Relaxed structures: I41md NbP(101) on R-3m Ba2NF(0001)

4 cells of NbP(101) on 6 of Ba2NF(0001), with [010] along [1-100]; the film is strained by +3.3% and +0.4% in the plane and −1.4% along its normal. The learned potential PET-MAD placed the film on the substrate, for up to three pairs of terminations. DFT then relaxed up to 6 Å on each side of the interface, with the rest of the substrate held and the rest of the film rigid, and the same atoms of each slab alone.

The interface (48 Ba, 24 F, 24 N, 32 Nb and 32 P atoms), relaxed in r2SCAN+rVV10:
160
Lattice="-5.9652 -3.444 0 5.9652 -10.332 0 0 0 53.76" pbc="T T F"
F 3.957 -11.487 7.415
F 1.969 -8.043 7.415
F -0.02 -4.599 7.415
Ba 3.915 -9.222 8.677
Ba 1.927 -5.778 8.677
Ba -0.062 -2.334 8.677
Ba 0.038 -9.168 8.77
Ba -1.95 -5.724 8.77
Ba -3.938 -2.28 8.77
N 1.975 -10.335 10.161
N -0.014 -6.891 10.161
N -2.002 -3.446 10.161
N 5.955 -10.326 10.393
N 3.967 -6.882 10.393
N 1.979 -3.438 10.393
Ba 4.005 -11.459 11.735
Ba 2.016 -8.015 11.735
Ba 0.028 -4.571 11.735
Ba -0.024 -11.489 11.776
Ba -2.013 -8.046 11.776
Ba -4.001 -4.602 11.776
F 0 -9.184 13.637
F 3.977 -9.184 13.637
F -1.988 -5.74 13.637
F 1.988 -5.74 13.637
F -3.977 -2.296 13.637
F 0 -2.296 13.637
Ba 1.988 -10.332 15.42
Ba 0 -6.888 15.42
Ba 3.977 -6.888 15.42
Ba -1.988 -3.444 15.42
Ba 1.988 -3.444 15.42
Ba 0 0 15.42
N 0 -11.48 16.922
N -1.988 -8.036 16.922
N 1.988 -8.036 16.922
N -3.977 -4.592 16.922
N 0 -4.592 16.922
N -1.988 -1.148 16.922
Ba 0 -9.184 18.424
Ba 3.977 -9.184 18.424
Ba -1.988 -5.74 18.424
Ba 1.988 -5.74 18.424
Ba -3.977 -2.296 18.424
Ba 0 -2.296 18.424
F 1.988 -10.332 20.207
F 0 -6.888 20.207
F 3.977 -6.888 20.207
F -1.988 -3.444 20.207
F 1.988 -3.444 20.207
F 0 0 20.207
Ba 0 -11.48 21.989
Ba -1.988 -8.036 21.989
Ba 1.988 -8.036 21.989
Ba -3.977 -4.592 21.989
Ba 0 -4.592 21.989
Ba -1.988 -1.148 21.989
N 0 -9.184 23.491
N 3.977 -9.184 23.491
N -1.988 -5.74 23.491
N 1.988 -5.74 23.491
N -3.977 -2.296 23.491
N 0 -2.296 23.491
Ba 1.988 -10.332 24.993
Ba 0 -6.888 24.993
Ba 3.977 -6.888 24.993
Ba -1.988 -3.444 24.993
Ba 1.988 -3.444 24.993
Ba 0 0 24.993
F 0 -11.48 26.776
F -1.988 -8.036 26.776
F 1.988 -8.036 26.776
F -3.977 -4.592 26.776
F 0 -4.592 26.776
F -1.988 -1.148 26.776
Ba 1.973 -5.78 28.525
Ba -1.989 -5.708 28.535
Ba 1.994 -12.6 28.611
Ba 0.013 -9.2 28.587
Ba 3.976 -9.159 28.616
Ba 0.032 -2.263 28.555
N 1.954 -3.472 29.894
N -0.019 -6.914 30.002
N 0.072 -13.705 30.138
N 2.005 -10.314 30.066
N -1.938 -3.466 30.085
N 3.97 -6.95 30.162
Ba -2.043 -8.013 31.471
Ba 0.102 -4.549 31.509
Ba -1.91 -1.123 31.547
Ba -0.066 -11.483 31.666
Ba 1.912 -8.052 31.658
Ba -3.898 -4.511 31.662
F 3.813 -9.229 33.056
F -3.846 -6.763 33.069
F -0.3 -3.644 34.009
P -5.601 -3.609 34.494
P -1.057 -7.843 34.6
P 1.88 -6.175 34.567
P -2.688 -1.902 34.572
Nb 3.92 -9.82 35.082
Nb -3.397 -7.151 35.069
Nb -0.555 -5.467 35.138
Nb 0.971 -11.57 35.218
Nb -0.483 -2.196 35.831
Nb -1.949 -9.875 35.856
Nb 1.063 -8.174 35.891
Nb -3.48 -3.887 35.901
P 0.769 -4.158 36.846
P -0.841 -11.939 36.857
P 2.212 -10.196 36.873
P -2.274 -5.885 36.887
P -0.657 -8.68 37.702
P 2.33 -6.954 37.708
P -5.179 -4.385 37.689
P -2.159 -2.649 37.696
Nb 1.383 -12.258 38.191
Nb 4.371 -10.545 38.21
Nb -3.053 -7.96 38.205
Nb -0.08 -6.229 38.191
Nb -1.468 -10.734 38.998
Nb 1.516 -9.008 39
Nb -2.972 -4.706 38.998
Nb 0.017 -2.988 38.991
P -0.315 -12.737 40.044
P 2.668 -11.015 40.044
P -1.806 -6.71 40.044
P 1.177 -4.988 40.044
P -0.2 -9.495 40.851
P 2.783 -7.773 40.851
P -4.673 -5.189 40.851
P -1.691 -3.467 40.851
Nb -2.602 -8.772 41.344
Nb 0.38 -7.05 41.344
Nb -4.094 -2.745 41.344
Nb -1.111 -1.023 41.344
Nb -1.008 -11.533 42.163
Nb 1.975 -9.811 42.163
Nb -2.499 -5.506 42.163
Nb 0.483 -3.784 42.163
P 0.162 -13.563 43.154
P 3.145 -11.841 43.154
P -1.329 -7.536 43.154
P 1.653 -5.814 43.154
P 0.269 -10.302 44.063
P 3.252 -8.58 44.063
P -4.205 -5.997 44.063
P -1.222 -4.275 44.063
Nb -2.162 -9.534 44.535
Nb 0.82 -7.812 44.535
Nb -3.654 -3.507 44.535
Nb -0.671 -1.785 44.535
Nb -0.491 -12.425 45.161
Nb 2.491 -10.703 45.161
Nb -1.983 -6.398 45.161
Nb 1 -4.676 45.161
P -0.957 -8.208 46.345
P 2.026 -6.486 46.345
P -5.431 -3.903 46.345
P -2.448 -2.181 46.345

The strained slab of I41md NbP(101) alone (32 Nb and 32 P atoms), relaxed in r2SCAN+rVV10:
64
Lattice="-5.9652 -3.444 0 5.9652 -10.332 0 0 0 25.6" pbc="T T F"
P -1.114 -7.882 6.937
P 1.868 -6.16 6.937
P -5.588 -3.577 6.937
P -2.606 -1.855 6.937
Nb 1.002 -11.548 7.432
Nb 3.985 -9.826 7.432
Nb -3.471 -7.243 7.432
Nb -0.489 -5.521 7.432
Nb -1.93 -9.913 8.162
Nb 1.053 -8.191 8.162
Nb -3.421 -3.886 8.162
Nb -0.439 -2.164 8.162
P -0.767 -11.927 9.159
P 2.215 -10.205 9.159
P -2.259 -5.9 9.159
P 0.724 -4.178 9.159
P -0.642 -8.7 10.009
P 2.34 -6.978 10.009
P -5.116 -4.395 10.009
P -2.134 -2.673 10.009
Nb 1.422 -12.276 10.483
Nb 4.405 -10.554 10.483
Nb -3.051 -7.971 10.483
Nb -0.069 -6.249 10.483
Nb -1.443 -10.757 11.294
Nb 1.54 -9.035 11.294
Nb -2.934 -4.73 11.294
Nb 0.048 -3.008 11.294
P -0.286 -12.761 12.341
P 2.697 -11.039 12.341
P -1.777 -6.734 12.341
P 1.205 -5.012 12.341
P -0.171 -9.518 13.148
P 2.812 -7.797 13.148
P -4.645 -5.213 13.148
P -1.662 -3.491 13.148
Nb -2.573 -8.796 13.641
Nb 0.409 -7.074 13.641
Nb -4.065 -2.769 13.641
Nb -1.082 -1.047 13.641
Nb -0.979 -11.557 14.46
Nb 2.003 -9.835 14.46
Nb -2.471 -5.53 14.46
Nb 0.512 -3.808 14.46
P 0.191 -13.587 15.451
P 3.173 -11.865 15.451
P -1.3 -7.56 15.451
P 1.682 -5.838 15.451
P 0.298 -10.326 16.36
P 3.281 -8.604 16.36
P -4.176 -6.021 16.36
P -1.193 -4.299 16.36
Nb -2.134 -9.558 16.832
Nb 0.849 -7.836 16.832
Nb -3.625 -3.531 16.832
Nb -0.642 -1.809 16.832
Nb -0.463 -12.449 17.458
Nb 2.52 -10.727 17.458
Nb -1.954 -6.422 17.458
Nb 1.029 -4.7 17.458
P -0.928 -8.232 18.642
P 2.055 -6.51 18.642
P -5.402 -3.927 18.642
P -2.419 -2.205 18.642

The interface (48 Ba, 24 F, 24 N, 32 Nb and 32 P atoms), relaxed in r2SCAN+rVV10:
160
Lattice="-5.9652 -3.444 0 5.9652 -10.332 0 0 0 51.84" pbc="T T F"
F 3.957 -11.487 6.711
F 1.969 -8.043 6.711
F -0.02 -4.599 6.711
Ba 3.915 -9.222 7.973
Ba 1.927 -5.778 7.973
Ba -0.062 -2.334 7.973
Ba 0.038 -9.168 8.066
Ba -1.95 -5.724 8.066
Ba -3.938 -2.28 8.066
N 1.975 -10.335 9.457
N -0.014 -6.891 9.457
N -2.002 -3.446 9.457
N 5.955 -10.326 9.689
N 3.967 -6.882 9.689
N 1.979 -3.438 9.689
Ba 4.005 -11.459 11.031
Ba 2.016 -8.015 11.031
Ba 0.028 -4.571 11.031
Ba -0.024 -11.489 11.073
Ba -2.013 -8.046 11.073
Ba -4.001 -4.602 11.073
F 0 -9.184 12.933
F 3.977 -9.184 12.933
F -1.988 -5.74 12.933
F 1.988 -5.74 12.933
F -3.977 -2.296 12.933
F 0 -2.296 12.933
Ba 1.988 -10.332 14.716
Ba 0 -6.888 14.716
Ba 3.977 -6.888 14.716
Ba -1.988 -3.444 14.716
Ba 1.988 -3.444 14.716
Ba 0 0 14.716
N 0 -11.48 16.218
N -1.988 -8.036 16.218
N 1.988 -8.036 16.218
N -3.977 -4.592 16.218
N 0 -4.592 16.218
N -1.988 -1.148 16.218
Ba 0 -9.184 17.72
Ba 3.977 -9.184 17.72
Ba -1.988 -5.74 17.72
Ba 1.988 -5.74 17.72
Ba -3.977 -2.296 17.72
Ba 0 -2.296 17.72
F 1.988 -10.332 19.503
F 0 -6.888 19.503
F 3.977 -6.888 19.503
F -1.988 -3.444 19.503
F 1.988 -3.444 19.503
F 0 0 19.503
Ba 0 -11.48 21.285
Ba -1.988 -8.036 21.285
Ba 1.988 -8.036 21.285
Ba -3.977 -4.592 21.285
Ba 0 -4.592 21.285
Ba -1.988 -1.148 21.285
N 0 -9.184 22.788
N 3.977 -9.184 22.788
N -1.988 -5.74 22.788
N 1.988 -5.74 22.788
N -3.977 -2.296 22.788
N 0 -2.296 22.788
Ba 1.988 -10.332 24.29
Ba 0 -6.888 24.29
Ba 3.977 -6.888 24.29
Ba -1.988 -3.444 24.29
Ba 1.988 -3.444 24.29
Ba 0 0 24.29
F 0 -11.48 26.072
F -1.988 -8.036 26.072
F 1.988 -8.036 26.072
F -3.977 -4.592 26.072
F 0 -4.592 26.072
F -1.988 -1.148 26.072
Ba -0.015 -9.22 27.749
Ba 3.953 -9.159 27.937
Ba -2.035 -5.735 27.89
Ba 0.051 -2.35 27.936
Ba -3.957 -2.295 27.933
Ba 1.884 -5.84 28.149
N -0.25 -7.067 29.149
N -1.837 -10.388 29.19
N 1.974 -10.354 29.267
N -1.928 -3.458 29.342
N -5.843 -3.434 29.435
N -4.02 -6.714 29.475
F 1.82 -5.978 30.739
Ba -2.074 -8.093 30.826
Ba -1.814 -1.124 30.828
Ba -0.03 -11.482 30.946
Ba -3.944 -4.571 31.03
Ba 1.689 -8.353 31.141
Ba -0.082 -4.526 31.226
F 3.884 -9.128 31.782
F 0.039 -2.237 32.414
P 0.62 -13.309 33.696
P -0.814 -7.286 33.678
P 2.145 -5.596 33.72
P 3.446 -11.656 33.794
P 0.722 -10.071 34.407
P -3.694 -5.824 34.468
P -0.798 -4.134 34.546
P 3.71 -8.363 34.61
Nb -0.193 -1.67 34.846
Nb -1.665 -9.382 34.98
Nb 1.344 -7.66 34.996
Nb -3.168 -3.408 34.989
Nb -0.064 -12.147 35.715
Nb 1.417 -4.401 35.72
Nb 2.885 -10.418 35.764
Nb -1.56 -6.161 35.76
P -0.393 -8.155 36.831
P 2.585 -6.402 36.833
P -4.906 -3.863 36.795
P -1.879 -2.115 36.801
P 1.2 -10.928 37.634
P 4.194 -9.207 37.649
P -3.273 -6.626 37.638
P -0.29 -4.905 37.637
Nb -1.202 -10.199 38.137
Nb 1.778 -8.475 38.136
Nb -2.703 -4.173 38.13
Nb 0.282 -2.456 38.127
Nb 0.396 -12.974 38.941
Nb 3.378 -11.252 38.941
Nb -1.096 -6.947 38.941
Nb 1.887 -5.225 38.941
P 0.065 -8.961 39.978
P 3.048 -7.24 39.978
P -4.409 -4.657 39.978
P -1.426 -2.935 39.978
P 1.697 -11.787 40.792
P 4.679 -10.065 40.792
P -2.777 -7.482 40.792
P 0.205 -5.76 40.792
Nb -0.715 -11.049 41.249
Nb 2.267 -9.327 41.249
Nb -2.207 -5.022 41.249
Nb 0.776 -3.3 41.249
Nb -0.623 -7.766 42.144
Nb 2.359 -6.044 42.144
Nb -5.097 -3.461 42.144
Nb -2.115 -1.739 42.144
P 0.566 -9.823 43.022
P 3.548 -8.101 43.022
P -3.908 -5.518 43.022
P -0.926 -3.796 43.022
P 2.131 -12.537 44.131
P 5.113 -10.815 44.131
P -2.343 -8.232 44.131
P 0.639 -6.51 44.131
Nb -0.31 -11.744 44.344
Nb 2.673 -10.022 44.344
Nb -1.801 -5.717 44.344
Nb 1.181 -3.995 44.344
Nb -0.054 -8.757 45.039
Nb 2.928 -7.035 45.039
Nb -4.528 -4.452 45.039
Nb -1.545 -2.73 45.039

The strained slab of I41md NbP(101) alone (32 Nb and 32 P atoms), relaxed in r2SCAN+rVV10:
64
Lattice="-5.9652 -3.444 0 5.9652 -10.332 0 0 0 25.6" pbc="T T F"
P 0.59 -13.352 7.17
P 3.572 -11.63 7.17
P -0.902 -7.325 7.17
P 2.081 -5.603 7.17
P 0.71 -10.117 7.947
P 3.693 -8.394 7.947
P -3.764 -5.811 7.947
P -0.781 -4.09 7.947
Nb -1.692 -9.4 8.376
Nb 1.291 -7.678 8.376
Nb -3.183 -3.373 8.376
Nb -0.201 -1.651 8.376
Nb -0.099 -12.158 9.151
Nb 2.884 -10.436 9.151
Nb -1.59 -6.131 9.151
Nb 1.392 -4.409 9.151
P -0.417 -8.163 10.244
P 2.565 -6.441 10.244
P -4.891 -3.858 10.244
P -1.909 -2.136 10.244
P 1.192 -10.95 11.068
P 4.174 -9.228 11.068
P -3.282 -6.645 11.068
P -0.299 -4.923 11.068
Nb -1.219 -10.218 11.564
Nb 1.763 -8.496 11.564
Nb -2.711 -4.191 11.564
Nb 0.272 -2.469 11.564
Nb 0.381 -12.99 12.371
Nb 3.364 -11.268 12.371
Nb -1.11 -6.963 12.371
Nb 1.873 -5.24 12.371
P 0.051 -8.976 13.409
P 3.034 -7.255 13.409
P -4.423 -4.672 13.409
P -1.44 -2.95 13.409
P 1.682 -11.802 14.222
P 4.665 -10.08 14.222
P -2.792 -7.497 14.222
P 0.191 -5.775 14.222
Nb -0.73 -11.064 14.68
Nb 2.253 -9.342 14.68
Nb -2.221 -5.037 14.68
Nb 0.762 -3.315 14.68
Nb -0.637 -7.781 15.574
Nb 2.345 -6.059 15.574
Nb -5.111 -3.476 15.574
Nb -2.129 -1.754 15.574
P 0.551 -9.838 16.452
P 3.534 -8.116 16.452
P -3.923 -5.533 16.452
P -0.94 -3.811 16.452
P 2.116 -12.552 17.561
P 5.099 -10.83 17.561
P -2.358 -8.247 17.561
P 0.625 -6.525 17.561
Nb -0.324 -11.759 17.774
Nb 2.658 -10.037 17.774
Nb -1.815 -5.732 17.774
Nb 1.167 -4.01 17.774
Nb -0.068 -8.772 18.47
Nb 2.914 -7.05 18.47
Nb -4.542 -4.467 18.47
Nb -1.56 -2.745 18.47
